Relaxed point defects in SrSiO3 (Pm-3m)

Each is one defect in a periodic cell, named by the atoms that it adds and removes. Nearby atoms may have rearranged, and its site needn't be the most stable one. Unless it was free, the lattice is the bulk crystal's, which may come from another functional.

One O vacancy (O47Si16Sr16, charge +2), loosely relaxed in r2SCAN:
79
Lattice="7.3156 7.3156 0 7.3156 0 -7.3156 0 7.3156 -7.3156" pbc="T T T"
O 9.105 9.143 -14.538
O 7.313 5.514 -12.803
O 9.11 7.397 -12.801
Si 9.442 9.145 -12.802
O 9.111 10.891 -12.801
Si 12.814 12.764 -12.803
O 9.105 9.144 -11.062
Sr 7.316 3.665 -10.966
O 5.487 5.499 -10.984
Sr 7.315 7.301 -10.957
Sr 10.991 10.993 -10.953
Sr 10.957 14.61 -10.951
O 5.487 7.321 -9.153
O 9.145 7.323 -9.155
O 7.315 9.145 -9.172
Si 12.812 9.145 -9.17
O 9.145 10.967 -9.155
O 7.317 1.83 -9.117
O 5.486 3.655 -9.138
O 3.659 5.487 -9.146
Si 5.489 5.487 -9.144
O 7.317 5.487 -9.145
Si 9.145 5.488 -9.146
O 12.802 7.32 -9.136
Si 5.497 9.145 -9.116
Si 9.132 9.144 -9.114
O 10.969 9.145 -9.148
Si 9.145 12.803 -9.146
Sr 7.317 3.675 -7.332
O 1.829 5.497 -7.31
O 5.487 5.477 -7.307
O 9.145 5.477 -7.309
O 12.803 5.496 -7.305
Sr 3.676 7.295 -7.338
Sr 7.316 7.309 -7.325
Sr 10.956 7.293 -7.338
O 5.506 9.145 -7.321
O 9.127 9.145 -7.318
Sr 7.317 10.981 -7.324
Sr 10.955 10.998 -7.338
O 5.517 1.832 -7.245
O 5.529 0.1 -5.49
Si 5.197 1.831 -5.487
O 5.53 3.564 -5.488
Si 1.816 5.458 -5.487
O 3.66 5.486 -5.487
Si 5.498 5.523 -5.488
O 7.314 5.46 -5.487
Si 9.131 5.519 -5.488
O 10.976 5.49 -5.487
O 5.507 7.315 -5.488
O 9.127 7.313 -5.487
O 3.776 9.144 -5.487
Si 5.553 9.144 -5.486
O 7.319 9.145 -5.488
Si 9.084 9.146 -5.488
O 10.862 9.146 -5.489
O 5.507 10.975 -5.487
O 9.126 10.978 -5.487
O 5.518 1.83 -3.734
O 1.83 5.496 -3.665
O 5.487 5.476 -3.668
O 9.145 5.479 -3.666
Sr 7.315 7.31 -3.65
O 5.508 9.145 -3.653
O 9.127 9.145 -3.657
Sr 3.642 3.68 -3.637
Sr 7.316 3.673 -3.643
Sr 3.677 7.296 -3.636
Si 1.816 1.829 -1.865
O 1.829 0.009 -1.821
O 3.653 1.83 -1.825
O 1.83 3.65 -1.819
O 5.487 3.653 -1.837
O 3.66 5.487 -1.829
Si 5.489 5.487 -1.829
O 7.317 5.487 -1.83
Sr 3.676 3.68 -0.021
Sr 7.316 7.299 -0.017

One Sr vacancy (O48Si16Sr15, charge -2), loosely relaxed in r2SCAN:
79
Lattice="7.3156 7.3156 0 7.3156 0 -7.3156 0 7.3156 -7.3156" pbc="T T T"
Si 9.095 9.088 -12.86
Si 12.859 12.853 -12.857
O 7.318 9.155 -12.792
O 5.495 5.488 -10.979
Sr 7.32 7.311 -11.003
O 5.495 9.136 -10.977
O 9.143 9.136 -10.975
Sr 7.319 10.97 -10.976
Sr 10.977 10.97 -10.977
Si 5.485 5.477 -9.153
Si 9.153 5.477 -9.155
Si 5.485 9.146 -9.153
Si 9.154 9.146 -9.154
O 7.318 12.784 -9.16
O 9.163 14.627 -9.163
O 5.494 3.658 -9.145
O 3.663 5.488 -9.144
O 7.319 5.487 -9.146
O 5.493 7.311 -9.145
O 9.145 7.311 -9.145
O 3.664 9.136 -9.144
O 7.318 9.136 -9.145
O 10.977 9.135 -9.144
Si 12.859 9.086 -9.095
O 5.494 10.969 -9.143
O 9.144 10.967 -9.143
Si 9.095 12.851 -9.098
Sr 7.317 3.628 -7.321
O 5.494 5.488 -7.319
O 9.143 5.486 -7.321
Sr 3.633 7.313 -7.319
Sr 7.319 7.311 -7.32
Sr 11.002 7.311 -7.319
O 5.494 9.136 -7.32
O 9.144 9.136 -7.321
O 12.79 9.155 -7.319
Sr 3.661 10.968 -7.32
Sr 7.318 10.994 -7.321
Sr 10.978 10.969 -7.32
O 5.475 12.784 -7.318
O 9.162 12.783 -7.32
Si 5.542 1.774 -5.543
O 5.495 3.655 -5.495
O 9.142 3.655 -5.496
Si 1.778 5.537 -5.544
O 3.664 5.487 -5.496
Si 5.485 5.478 -5.485
O 7.32 5.486 -5.495
Si 9.154 5.478 -5.486
O 10.973 5.486 -5.496
O 1.845 7.312 -5.476
O 5.494 7.312 -5.494
O 9.142 7.312 -5.494
O 12.791 7.313 -5.477
O 3.661 9.137 -5.495
Si 5.484 9.146 -5.485
O 7.319 9.137 -5.494
Si 9.152 9.146 -5.486
O 10.971 9.136 -5.495
O 5.495 10.967 -5.496
O 9.142 10.968 -5.496
O 7.319 12.784 -5.478
Sr 3.661 3.653 -3.662
O 1.828 5.487 -3.661
O 5.494 5.487 -3.663
O 9.143 5.486 -3.662
Sr 3.66 7.312 -3.663
Sr 10.976 7.311 -3.664
O 5.494 9.135 -3.664
O 9.142 9.136 -3.66
Sr 7.318 10.97 -3.662
Sr 7.319 7.31 -3.634
Si 1.778 1.772 -1.781
O 1.828 3.656 -1.829
O 3.66 5.487 -1.828
Si 5.542 5.535 -1.78
O 5.475 7.312 -1.846
O 7.318 9.155 -1.847
O 1.846 1.841 -0.004

One Si vacancy (O48Si15Sr16, charge -4), loosely relaxed in r2SCAN:
79
Lattice="7.3156 7.3156 0 7.3156 0 -7.3156 0 7.3156 -7.3156" pbc="T T T"
Sr 7.413 7.414 -14.533
Sr 10.872 10.87 -14.53
Si 12.801 12.8 -12.801
Sr 7.414 7.416 -11.074
Sr 10.873 7.416 -11.074
Sr 7.412 10.873 -11.072
Sr 10.873 10.873 -11.07
O 5.485 5.485 -10.962
Sr 7.292 3.679 -10.948
Sr 3.681 7.292 -10.948
O 9.143 9.145 -10.742
O 5.484 3.667 -9.144
O 3.667 5.485 -9.144
Si 5.487 5.486 -9.143
O 7.305 5.486 -9.144
Si 9.143 5.485 -9.144
O 5.485 7.305 -9.144
O 9.143 7.283 -9.101
Si 5.485 9.144 -9.144
O 7.283 9.143 -9.101
Si 9.143 9.142 -9.109
O 11.003 9.142 -9.101
Si 12.801 9.144 -9.144
O 9.143 11.003 -9.101
Si 9.143 12.801 -9.144
Sr 3.681 3.68 -7.339
O 5.485 5.485 -7.324
O 9.143 5.529 -7.346
Sr 7.291 7.291 -7.338
Sr 10.994 7.292 -7.339
O 5.529 9.144 -7.346
O 9.143 9.144 -7.301
O 12.757 9.143 -7.346
Sr 7.29 10.994 -7.338
O 9.143 12.758 -7.347
Sr 7.414 3.555 -7.215
Sr 3.559 7.413 -7.217
Si 5.452 1.827 -5.486
O 7.085 1.828 -5.486
O 5.442 3.687 -5.486
O 9.144 3.888 -5.484
O 3.687 5.442 -5.485
Si 1.827 5.451 -5.486
Si 5.485 5.485 -5.486
O 7.283 5.529 -5.486
Si 9.143 5.521 -5.487
O 11.003 5.528 -5.487
O 1.828 7.085 -5.487
O 5.529 7.282 -5.486
O 9.144 7.328 -5.485
O 12.758 7.282 -5.486
O 3.886 9.144 -5.485
Si 5.52 9.142 -5.487
O 7.328 9.144 -5.486
Si 9.144 9.144 -5.486
O 10.96 9.143 -5.486
O 5.528 11.003 -5.486
O 9.143 10.96 -5.487
O 7.283 12.758 -5.485
O 9.144 9.143 -3.67
O 5.443 1.827 -3.626
Sr 3.68 3.679 -3.634
O 1.827 5.443 -3.627
O 5.486 5.485 -3.647
O 9.144 5.528 -3.626
Sr 7.291 7.292 -3.633
O 5.529 9.144 -3.627
Si 1.827 1.828 -1.862
O 3.687 1.829 -1.872
O 1.828 3.687 -1.871
O 9.144 7.282 -1.871
O 7.283 9.144 -1.872
O 5.486 3.667 -1.829
O 3.666 5.485 -1.828
Si 5.484 5.486 -1.828
O 7.304 5.485 -1.829
O 5.486 7.304 -1.828
O 1.828 1.827 -0.229
O 5.486 5.486 -0.009

One Si vacancy (O48Si15Sr16, charge -3, atomic moments summing to 0.9 μB), loosely relaxed in r2SCAN:
79
Lattice="7.3156 7.3156 0 7.3156 0 -7.3156 0 7.3156 -7.3156" pbc="T T T"
Sr 7.404 7.398 -14.561
Sr 10.881 10.878 -14.551
Si 12.801 12.801 -12.801
Sr 7.406 7.41 -11.053
Sr 10.881 7.409 -11.052
O 5.486 5.486 -10.967
Sr 7.404 10.887 -11.043
Sr 10.882 10.888 -11.042
Sr 7.29 3.684 -10.935
Sr 3.682 7.288 -10.935
O 9.144 9.146 -10.749
O 5.486 3.667 -9.143
O 3.67 5.485 -9.144
Si 5.49 5.487 -9.143
O 7.305 5.485 -9.144
Si 9.143 5.484 -9.144
O 5.486 7.306 -9.145
O 9.143 7.282 -9.103
Si 5.486 9.144 -9.144
O 7.282 9.144 -9.103
Si 9.143 9.141 -9.114
O 11.005 9.144 -9.103
Si 12.801 9.144 -9.144
O 9.144 11.005 -9.104
Si 9.143 12.8 -9.144
Sr 3.682 3.684 -7.352
Sr 7.289 7.286 -7.353
Sr 10.998 7.287 -7.352
Sr 7.289 11 -7.353
O 5.485 5.484 -7.319
O 9.144 5.525 -7.342
O 5.526 9.143 -7.343
O 9.143 9.143 -7.305
O 12.76 9.142 -7.343
O 9.143 12.761 -7.345
Sr 7.405 3.562 -7.235
Sr 3.567 7.398 -7.246
Si 5.443 1.827 -5.486
O 7.086 1.828 -5.486
O 5.447 3.686 -5.484
O 9.143 3.885 -5.482
Si 1.827 5.444 -5.485
O 3.685 5.447 -5.486
Si 5.485 5.485 -5.485
O 7.285 5.524 -5.485
Si 9.143 5.527 -5.487
O 11.001 5.524 -5.485
O 1.828 7.086 -5.49
O 5.524 7.284 -5.487
O 9.143 7.325 -5.486
O 12.762 7.284 -5.487
O 3.884 9.143 -5.486
Si 5.528 9.142 -5.486
O 7.324 9.143 -5.486
Si 9.144 9.144 -5.486
O 10.963 9.143 -5.486
O 5.524 11.001 -5.485
O 9.143 10.963 -5.487
O 7.285 12.763 -5.487
O 5.485 5.486 -3.652
O 9.143 9.142 -3.668
O 5.445 1.829 -3.63
Sr 3.681 3.683 -3.62
O 1.828 5.446 -3.63
O 9.144 5.525 -3.628
Sr 7.289 7.288 -3.619
O 5.526 9.145 -3.63
Si 1.828 1.828 -1.859
O 3.689 1.827 -1.869
O 1.828 3.687 -1.869
O 9.144 7.279 -1.868
O 7.282 9.143 -1.869
O 5.484 3.667 -1.828
O 3.666 5.485 -1.829
Si 5.481 5.487 -1.828
O 7.3 5.485 -1.829
O 5.484 7.306 -1.829
O 1.828 1.824 -0.224
O 5.485 5.485 -0.004

One interstitial O atom (O49Si16Sr16, charge -2), loosely relaxed in r2SCAN:
81
Lattice="7.3156 7.3156 0 7.3156 0 -7.3156 0 7.3156 -7.3156" pbc="T T T"
Si 9.145 8.692 -12.998
O 5.516 7.312 -12.818
O 7.397 9.072 -12.85
Si 12.803 12.82 -12.818
O 9.144 7.316 -11.944
Sr 3.663 7.316 -10.972
O 12.772 9.163 -11.018
Sr 7.385 10.949 -11.039
Sr 10.905 10.949 -11.039
O 12.834 12.781 -11.018
Sr 7.227 7.312 -10.868
Sr 11.062 7.314 -10.869
O 9.145 9.292 -10.832
Si 5.496 5.424 -9.175
Si 9.145 5.468 -9.166
O 5.501 7.314 -9.18
Si 5.495 9.206 -9.179
Si 9.144 9.161 -9.17
Si 12.794 9.205 -9.179
O 14.581 9.16 -9.19
O 9.144 10.994 -9.155
O 12.803 10.972 -9.17
O 11.024 12.784 -9.191
O 7.258 5.463 -9.112
O 9.145 7.315 -9.146
O 7.257 9.166 -9.114
O 11.031 9.167 -9.113
Si 9.145 12.782 -9.134
Sr 3.868 7.315 -7.477
Sr 14.418 7.314 -7.48
O 9.144 2.063 -7.408
O 9.145 5.537 -7.372
Sr 7.321 7.313 -7.35
O 9.144 9.094 -7.374
O 9.144 12.567 -7.408
O 5.501 1.849 -7.31
Sr 7.353 3.673 -7.289
Sr 10.935 3.672 -7.288
O 5.471 5.465 -7.309
Sr 10.968 7.314 -7.349
O 5.473 9.164 -7.31
Sr 7.351 10.959 -7.289
Sr 10.937 10.958 -7.287
O 5.501 12.78 -7.309
O 1.829 7.314 -6.664
Si 1.829 5.939 -5.688
Si 5.489 1.807 -5.502
O 5.487 3.657 -5.5
O 9.144 3.868 -5.496
Si 5.486 5.505 -5.502
Si 9.144 5.521 -5.494
O 0.085 5.556 -5.535
O 3.572 5.556 -5.534
O 7.277 5.555 -5.498
O 11.012 5.555 -5.498
O 5.458 7.312 -5.503
O 9.144 7.315 -5.506
O 3.577 9.072 -5.535
Si 5.485 9.122 -5.502
O 7.276 9.074 -5.5
Si 9.145 9.107 -5.496
O 11.013 9.073 -5.499
O 9.143 10.759 -5.496
O 5.488 10.972 -5.501
O 5.517 1.847 -3.703
Sr 0.072 3.677 -3.725
Sr 3.585 3.677 -3.726
O 5.455 5.465 -3.702
Sr 7.309 7.316 -3.656
O 9.144 5.547 -3.628
O 9.144 9.08 -3.628
O 1.828 5.336 -3.51
O 3.707 1.843 -1.873
O 5.485 3.657 -1.855
Si 5.478 5.424 -1.86
O 7.265 5.468 -1.877
O 5.471 7.314 -1.866
Si 1.829 1.845 -1.82
O 1.829 3.633 -1.839
O 3.715 5.463 -1.797
O 9.145 7.313 -1.846

One interstitial O atom (O49Si16Sr16, charge -1, atomic moments summing to 0.9 μB), loosely relaxed in r2SCAN:
81
Lattice="7.3156 7.3156 0 7.3156 0 -7.3156 0 7.3156 -7.3156" pbc="T T T"
O 11.026 9.227 -12.821
Si 12.815 12.782 -12.836
Si 9.145 9.325 -12.741
O 9.145 7.858 -12.082
Sr 7.257 7.304 -10.993
Sr 11.02 11.013 -10.977
O 12.806 12.801 -10.994
O 9.144 9.542 -10.883
O 5.519 3.656 -9.172
Si 5.491 5.485 -9.17
O 7.327 5.497 -9.186
Si 9.145 5.505 -9.219
O 5.485 7.313 -9.169
O 9.145 7.357 -9.231
Si 5.483 9.141 -9.165
Si 12.806 9.142 -9.165
O 7.281 9.151 -9.167
Si 9.144 9.207 -9.204
O 11.008 9.151 -9.167
O 9.144 10.972 -9.154
O 11.008 12.792 -9.17
Si 9.144 12.735 -9.136
O 9.144 14.589 -9.108
Sr 7.315 3.672 -7.354
O 5.516 5.482 -7.356
O 9.145 5.525 -7.363
Sr 7.317 7.321 -7.356
Sr 10.972 7.321 -7.356
Sr 7.265 10.929 -7.362
Sr 11.024 10.93 -7.362
O 9.144 12.436 -7.449
O 9.145 1.862 -7.299
Sr 3.711 7.318 -7.344
Sr 14.578 7.318 -7.344
O 5.481 9.14 -7.344
O 9.144 9.134 -7.347
O 12.807 9.14 -7.344
O 1.829 6.793 -6.212
Si 1.829 5.312 -5.594
Si 5.502 1.844 -5.505
O 7.263 1.911 -5.506
O 5.488 3.654 -5.51
O 9.145 3.732 -5.549
O 3.716 5.398 -5.518
Si 5.474 5.466 -5.521
O 7.314 5.497 -5.511
Si 9.144 5.508 -5.512
O 10.975 5.497 -5.51
O 5.487 7.314 -5.512
O 9.145 7.312 -5.511
O 12.802 7.314 -5.512
O 7.315 9.131 -5.514
Si 9.144 9.12 -5.514
O 10.974 9.131 -5.514
Si 5.472 9.159 -5.505
O 9.144 10.901 -5.486
O 5.485 10.97 -5.51
O 7.258 12.713 -5.519
O 5.456 1.829 -3.667
Sr 3.648 3.64 -3.669
Sr 7.269 3.698 -3.661
O 1.828 5.448 -3.723
O 5.484 5.485 -3.678
O 9.144 5.489 -3.672
Sr 3.717 7.304 -3.677
Sr 7.321 7.308 -3.668
Sr 10.968 7.308 -3.668
O 5.517 9.145 -3.666
O 9.144 9.106 -3.666
Sr 7.325 10.956 -3.669
O 5.454 3.656 -1.856
O 3.646 5.496 -1.872
Si 5.482 5.484 -1.854
O 7.281 5.477 -1.854
O 5.488 7.313 -1.853
Si 1.829 1.808 -1.806
O 3.646 1.815 -1.836
O 1.829 3.654 -1.849
O 7.327 9.13 -1.836
Sr 3.658 3.672 -0.038
O 5.458 5.482 -0.04

One interstitial Sr atom (O48Si16Sr17, charge +2), loosely relaxed in r2SCAN:
81
Lattice="7.3156 7.3156 0 7.3156 0 -7.3156 0 7.3156 -7.3156" pbc="T T T"
Sr 11.026 11.027 -14.628
O 12.935 12.936 -14.511
O 9.036 9.035 -14.24
Sr 7.406 7.425 -13.442
O 12.808 10.986 -12.789
O 10.982 12.807 -12.785
Si 9.417 9.418 -12.694
Si 12.769 12.772 -12.743
O 7.362 5.37 -12.609
O 5.365 7.36 -12.607
O 9.158 9.158 -11.06
O 12.811 9.171 -10.96
Sr 11.048 11.027 -10.96
Sr 14.594 10.987 -10.957
O 5.487 5.488 -10.925
Sr 3.67 7.284 -10.949
O 9.177 12.802 -10.937
Sr 7.301 7.31 -10.71
O 10.929 9.163 -9.183
Si 12.661 9.229 -9.222
O 9.173 10.906 -9.179
Si 9.266 12.607 -9.228
Si 9.174 5.443 -9.061
Si 5.491 5.483 -9.091
O 7.324 5.465 -9.081
O 11.002 5.471 -9.096
O 5.461 7.32 -9.077
O 9.17 7.338 -9.13
Si 9.145 9.13 -9.084
Si 5.436 9.18 -9.062
O 7.343 9.168 -9.122
O 12.785 10.987 -9.148
O 11 12.771 -9.146
O 9.22 3.647 -9.043
O 12.934 9.015 -7.573
O 9.017 12.935 -7.61
Sr 7.305 3.555 -7.292
Sr 3.679 3.659 -7.306
O 5.477 5.47 -7.302
O 9.181 5.508 -7.306
Sr 3.552 7.31 -7.304
Sr 7.31 7.312 -7.303
Sr 11.078 7.327 -7.313
O 5.503 9.182 -7.304
O 9.171 9.158 -7.298
Sr 7.324 11.076 -7.318
O 1.86 3.705 -5.558
O 3.697 1.861 -5.539
O 5.401 3.666 -5.506
O 9.204 3.755 -5.451
O 3.661 5.405 -5.516
Si 5.443 5.452 -5.521
O 7.344 5.471 -5.506
Si 9.172 5.529 -5.522
O 5.47 7.338 -5.516
O 9.178 7.326 -5.489
O 3.754 9.201 -5.451
Si 5.529 9.17 -5.521
O 7.331 9.176 -5.504
Si 9.179 9.184 -5.542
O 7.038 2.018 -5.263
O 2.011 7.035 -5.264
Si 5.379 1.916 -5.212
Si 1.913 5.38 -5.206
Sr 7.307 7.311 -3.884
O 1.941 1.97 -3.816
O 5.429 5.445 -3.757
Sr 7.313 3.664 -3.66
Sr 3.67 7.319 -3.658
Sr 3.696 3.695 -3.623
O 5.364 1.87 -3.499
O 1.873 5.356 -3.496
Si 1.923 1.942 -2.112
O 2.009 0.247 -2.029
O 0.195 1.998 -2.02
Si 5.439 5.441 -1.975
O 7.202 5.354 -2.047
O 5.372 7.234 -2.037
O 5.465 3.685 -1.783
O 3.652 1.925 -1.736
Sr 7.361 7.319 -1.127

One interstitial Sr atom (O48Si16Sr17, charge +1, atomic moments summing to 0.7 μB), relaxed in r2SCAN:
81
Lattice="7.3156 7.3156 0 7.3156 0 -7.3156 0 7.3156 -7.3156" pbc="T T T"
O 12.885 12.879 -14.523
Sr 7.671 7.656 -13.374
O 11.047 9.225 -12.802
O 12.835 11.002 -12.784
O 11 12.835 -12.784
Si 12.834 12.833 -12.784
O 7.388 5.46 -12.673
O 5.469 7.378 -12.681
Si 9.439 9.445 -12.526
Sr 7.311 3.68 -10.968
Sr 3.691 7.317 -10.975
O 12.75 9.183 -11.002
O 9.185 12.75 -10.996
O 5.532 5.53 -10.938
Sr 10.998 7.334 -10.931
O 9.209 9.212 -10.892
Sr 7.32 10.997 -10.933
Sr 11.09 11.086 -10.932
O 5.389 9.169 -10.849
Sr 7.318 7.322 -10.699
O 3.724 5.507 -9.153
Si 12.78 9.291 -9.205
Si 9.3 12.783 -9.22
O 9.135 3.638 -9.096
O 5.504 3.72 -9.147
Si 9.165 5.433 -9.077
Si 5.517 5.515 -9.09
O 7.336 5.498 -9.079
O 5.503 7.332 -9.078
O 9.186 7.346 -9.11
O 3.649 9.134 -9.101
Si 5.443 9.165 -9.082
O 7.34 9.187 -9.106
Si 9.184 9.185 -9.069
O 10.999 9.196 -9.141
O 9.196 10.991 -9.145
O 12.906 9.061 -7.491
O 9.052 12.916 -7.532
Sr 7.323 3.591 -7.282
O 5.488 5.486 -7.31
O 9.18 5.493 -7.298
Sr 3.593 7.317 -7.281
Sr 7.321 7.322 -7.288
Sr 11.07 7.327 -7.329
O 5.491 9.18 -7.296
O 9.174 9.172 -7.287
Sr 3.696 11.009 -7.315
Sr 10.975 10.98 -7.326
Sr 7.33 11.077 -7.334
O 3.665 1.834 -5.501
O 5.354 3.669 -5.537
O 9.224 3.737 -5.486
O 3.666 5.338 -5.538
Si 5.426 5.431 -5.524
O 7.331 5.456 -5.499
Si 9.185 5.537 -5.495
O 5.451 7.324 -5.503
O 9.158 7.33 -5.489
Si 5.535 9.19 -5.497
O 7.328 9.158 -5.493
Si 9.156 9.156 -5.492
O 9.149 10.979 -5.502
Si 5.38 1.929 -5.295
O 7.023 2.148 -5.268
Si 1.931 5.367 -5.256
O 2.156 7.003 -5.26
O 5.391 5.404 -3.761
Sr 7.289 7.295 -3.842
O 1.871 1.88 -3.705
Sr 3.635 3.621 -3.617
O 1.859 5.375 -3.521
O 9.194 7.282 -2.096
O 7.255 9.192 -2.079
O 7.148 5.334 -2.034
Si 5.393 5.399 -2.019
O 5.326 7.162 -2.018
Si 1.871 1.854 -1.902
O 5.417 3.648 -1.797
O 3.648 5.417 -1.793
Sr 7.214 7.208 -0.985
O 1.691 1.685 -0.231

One interstitial Si atom (O48Si17Sr16, charge +4), loosely relaxed in r2SCAN:
81
Lattice="7.3156 7.3156 0 7.3156 0 -7.3156 0 7.3156 -7.3156" pbc="T T T"
O 9.033 8.617 -14
Si 8.165 7.293 -13.207
Si 12.694 12.923 -12.863
O 7.094 5.966 -12.809
O 7.118 8.623 -12.819
O 12.899 11.128 -12.832
Si 9.499 9.451 -12.619
O 9.238 7.05 -12.091
O 12.83 9.231 -11.01
O 9.165 9.28 -11.021
Sr 14.585 11.033 -11.009
O 5.437 5.568 -10.89
O 5.464 9.07 -10.91
Sr 11.071 11.11 -10.943
Sr 7.212 7.313 -10.684
Si 9.132 12.805 -9.424
O 5.458 3.715 -9.161
O 9.163 7.333 -9.218
O 10.95 9.207 -9.222
Si 12.734 9.269 -9.226
O 7.407 12.781 -9.235
O 7.343 5.442 -9.107
Si 5.527 5.501 -9.102
Si 9.158 5.454 -9.131
O 3.596 9.102 -9.098
Si 5.498 9.155 -9.114
O 7.351 9.198 -9.133
Si 9.151 9.189 -9.127
O 9.162 11.05 -9.132
O 10.83 12.867 -9.077
O 5.48 7.312 -9.025
O 12.759 9.138 -7.45
O 9.162 5.498 -7.364
Sr 10.924 7.337 -7.43
O 9.159 9.182 -7.352
Sr 7.312 3.577 -7.334
Sr 3.675 3.675 -7.348
O 5.49 5.442 -7.31
Sr 3.719 7.316 -7.325
Sr 7.333 7.338 -7.326
O 5.51 9.218 -7.323
Sr 7.346 11.102 -7.335
O 1.663 5.981 -6.815
O 9.123 3.685 -5.595
Si 9.163 5.553 -5.584
O 12.449 7.325 -5.566
Si 9.165 9.154 -5.571
O 9.126 11.045 -5.572
Si 5.385 1.725 -5.532
O 5.598 3.504 -5.505
O 10.94 5.429 -5.546
Si 5.573 5.472 -5.514
O 7.334 5.478 -5.541
O 5.509 7.342 -5.517
O 9.159 7.338 -5.545
Si 5.588 9.214 -5.531
O 7.344 9.198 -5.535
O 10.936 9.23 -5.537
O 3.797 9.261 -5.469
O 3.797 5.404 -5.445
Si 2.15 5.335 -5.225
O 9.16 5.491 -3.79
Sr 7.297 7.336 -3.783
O 9.157 9.198 -3.787
Sr 7.284 3.615 -3.691
O 5.537 5.436 -3.691
Sr 3.656 0.013 -3.65
Sr 3.765 3.55 -3.646
Sr 3.816 7.365 -3.623
O 1.864 5.154 -3.543
Si 1.825 1.839 -2.113
O 5.429 7.306 -2.001
O 5.49 3.646 -1.864
O 3.64 5.446 -1.888
Si 5.394 5.412 -1.917
O 9.08 7.383 -1.903
O 7.333 9.203 -1.932
O 1.846 3.497 -1.679
Sr 7.022 7.341 -0.563
Sr 3.717 3.693 -0.064
O 5.464 5.521 -0.139

O in place of one Sr atom (O49Si16Sr15, charge -2), loosely relaxed in r2SCAN:
80
Lattice="7.3156 7.3156 0 7.3156 0 -7.3156 0 7.3156 -7.3156" pbc="T T T"
Si 9.069 9.072 -12.862
Si 12.861 12.861 -12.721
O 7.315 5.412 -12.648
O 5.407 7.317 -12.645
Sr 7.319 7.321 -10.973
Sr 10.946 7.32 -10.999
O 9.126 9.129 -10.979
Sr 10.962 10.964 -10.976
O 9.176 5.489 -10.935
O 5.488 9.18 -10.936
O 12.771 12.773 -10.938
O 10.964 9.143 -9.157
O 14.611 9.143 -9.155
O 9.141 10.966 -9.157
O 9.141 14.614 -9.155
O 5.482 3.65 -9.128
O 9.132 3.649 -9.132
O 3.646 5.485 -9.127
Si 5.467 5.469 -9.132
O 7.306 5.485 -9.141
Si 9.147 5.48 -9.14
O 11 5.479 -9.086
O 5.483 7.31 -9.142
O 9.145 7.315 -9.125
O 3.647 9.136 -9.133
Si 5.476 9.149 -9.139
O 7.312 9.149 -9.125
Si 9.149 9.149 -9.14
Si 12.844 9.077 -9.093
O 5.476 11.003 -9.084
Si 9.075 12.847 -9.093
O 9.148 1.835 -7.315
Sr 7.3 3.619 -7.314
Sr 10.956 3.641 -7.315
O 5.484 5.488 -7.315
O 9.131 5.481 -7.315
O 14.077 6.782 -7.312
Sr 3.616 7.305 -7.317
Sr 7.314 7.317 -7.315
Sr 11.026 7.317 -7.316
O 5.478 9.132 -7.314
O 9.15 9.151 -7.315
O 12.745 9.155 -7.315
Sr 7.313 11.023 -7.316
Sr 10.965 10.965 -7.316
O 9.151 12.748 -7.314
O 3.646 1.828 -5.473
Si 5.527 1.761 -5.536
O 7.296 1.825 -5.477
O 1.825 3.648 -5.474
O 9.133 3.649 -5.499
O 5.483 3.651 -5.503
Si 1.757 5.531 -5.538
O 3.647 5.485 -5.503
Si 5.467 5.469 -5.496
O 7.306 5.486 -5.49
Si 9.146 5.48 -5.493
O 11.004 5.479 -5.547
O 1.826 7.299 -5.476
O 5.481 7.305 -5.489
O 9.148 7.314 -5.506
O 3.647 9.136 -5.499
Si 5.478 9.148 -5.493
O 7.312 9.147 -5.506
Si 9.148 9.15 -5.489
O 5.478 11.009 -5.547
Sr 3.647 3.649 -3.654
Sr 7.317 3.634 -3.685
O 5.457 5.457 -3.686
O 9.178 5.489 -3.7
Sr 7.32 7.321 -3.658
O 9.126 9.13 -3.651
O 5.487 9.181 -3.703
Sr 3.628 0.004 -3.629
Sr 0.001 3.632 -3.632
O 7.318 5.413 -1.982
O 5.409 7.321 -1.987
Si 5.544 5.548 -1.906
Si 1.752 1.755 -1.767
O 5.695 5.695 -0.011
